Relaxed structures from a DFT study of one Bi atom on free-standing monolayer 1H-TaS2 with one Ta vacancy

They can include metastable forms and reference structures, such as a clean host or a free molecule. Learned potentials proposed many of the starting structures, and made any amorphous part.

A slab (BiS32Ta15), relaxed in rev-vdW-DF2:
48
Lattice="13.3021 0 0 -6.6511 11.52 0 0 0 17" pbc="T T F"
S 6.65 1.915 6.294
S -1.677 4.799 6.312
S 1.671 4.8 6.313
S 4.981 4.804 6.294
S 8.318 4.803 6.294
S -3.336 7.668 6.313
S 3.328 7.67 6.312
S -1.66 10.576 6.313
S 1.656 10.574 6.309
S 3.292 1.905 6.37
S 10.004 1.905 6.37
S 0.002 7.678 6.369
S 6.648 7.715 6.368
S -0.005 1.867 6.502
S -5.031 10.583 6.474
S 5.026 10.586 6.489
Ta 6.653 0.005 7.865
Ta -1.617 2.91 7.898
Ta 1.613 2.914 7.897
Ta 5.04 2.909 7.873
Ta 8.259 2.911 7.874
Ta -0.004 5.704 7.889
Ta 6.651 5.7 7.872
Ta 3.334 5.754 7.866
Ta 9.972 5.754 7.866
Ta -4.938 8.679 7.889
Ta -1.72 8.674 7.887
Ta 1.71 8.674 7.887
Ta 4.933 8.669 7.891
Ta -3.334 11.458 7.892
Ta 3.324 11.463 7.895
S 3.295 1.904 9.424
S 10 1.905 9.427
S 0.001 7.681 9.397
S 6.649 7.715 9.42
S 6.65 1.913 9.452
S 4.98 4.805 9.452
S 8.319 4.804 9.452
S -1.702 4.856 9.46
S 1.698 4.856 9.457
S -3.303 7.622 9.451
S 3.296 7.623 9.454
S -1.601 10.57 9.453
S 1.596 10.567 9.459
S -0.002 2.381 9.762
S -4.594 10.332 9.757
S 4.59 10.333 9.757
Bi 13.299 0.004 10.706

A slab (BiS32Ta15), relaxed in rev-vdW-DF2:
48
Lattice="13.3021 0 0 -6.6511 11.52 0 0 0 17" pbc="T T F"
S 0.034 2.285 6.103
S 3.435 1.875 6.329
S 9.936 1.869 6.331
S -1.663 4.954 6.278
S 1.733 4.955 6.279
S 6.684 1.936 6.394
S 5.047 4.858 6.389
S 8.317 4.863 6.395
S 0.036 7.774 6.443
S -1.629 10.599 6.422
S 1.7 10.598 6.423
S -3.325 7.735 6.477
S 3.393 7.733 6.478
S 6.683 7.79 6.557
S -5.034 10.651 6.643
S 5.107 10.651 6.647
Ta 1.77 2.929 7.679
Ta 11.594 2.932 7.681
Ta 5.056 2.931 7.946
Ta 8.313 2.934 7.944
Ta 0.035 5.774 7.876
Ta 6.689 0.012 7.974
Ta -3.31 5.743 7.951
Ta 3.382 5.745 7.954
Ta 6.672 5.747 8.02
Ta -1.661 8.719 8.02
Ta 1.732 8.719 8.022
Ta -3.281 11.468 8.006
Ta 3.355 11.463 8.009
Ta 4.96 8.747 8.083
Ta -4.895 8.753 8.08
S 0.031 1.606 8.841
S 3.27 1.955 9.433
S 10.097 1.954 9.434
S -1.582 4.726 9.411
S 1.65 4.722 9.41
S 6.685 1.959 9.527
S 0.036 7.649 9.497
S 4.999 4.807 9.561
S 8.367 4.811 9.551
S -3.229 7.597 9.564
S 3.297 7.595 9.57
S 6.685 7.734 9.593
S -1.57 10.612 9.586
S 1.638 10.61 9.589
S -4.551 10.363 9.962
S 4.616 10.362 9.967
Bi 0.032 0.093 10.897

A slab (BiS32Ta15), relaxed in rev-vdW-DF2:
48
Lattice="13.3021 0 0 -6.6511 11.52 0 0 0 17" pbc="T T F"
S 6.642 1.916 6.937
S -0.002 2.18 6.874
S 4.991 4.798 6.913
S 8.313 4.811 6.937
S -1.675 4.853 6.908
S 1.666 4.864 6.932
S -3.286 7.643 6.921
S 3.272 7.646 6.932
S -4.774 10.436 6.86
S 4.762 10.432 6.873
S -1.61 10.544 6.921
S 1.611 10.544 6.909
S 3.307 1.901 6.964
S 9.992 1.912 6.967
S -0.001 7.681 6.955
S 6.658 7.707 6.964
Bi 13.295 0.004 8.491
Ta 5.01 2.916 8.504
Ta 8.275 2.903 8.503
Ta -1.681 2.988 8.503
Ta 1.689 2.976 8.503
Ta 3.352 5.745 8.504
Ta 6.631 5.723 8.503
Ta -3.307 5.754 8.504
Ta -0.022 5.77 8.503
Ta -4.896 8.597 8.503
Ta -1.668 8.642 8.503
Ta 4.918 8.57 8.503
Ta 1.644 8.654 8.504
Ta -3.242 11.461 8.503
Ta 0.014 11.508 8.504
Ta 3.223 11.482 8.503
S 3.306 1.9 10.042
S 9.992 1.911 10.039
S 6.658 7.707 10.042
S 6.642 1.916 10.07
S -0.002 2.173 10.127
S 4.992 4.798 10.094
S 8.313 4.81 10.07
S -1.674 4.852 10.098
S 1.666 4.863 10.075
S -3.286 7.644 10.086
S 3.273 7.646 10.076
S -0.001 7.681 10.051
S -4.779 10.44 10.14
S 4.768 10.435 10.127
S -1.612 10.544 10.085
S 1.612 10.544 10.098
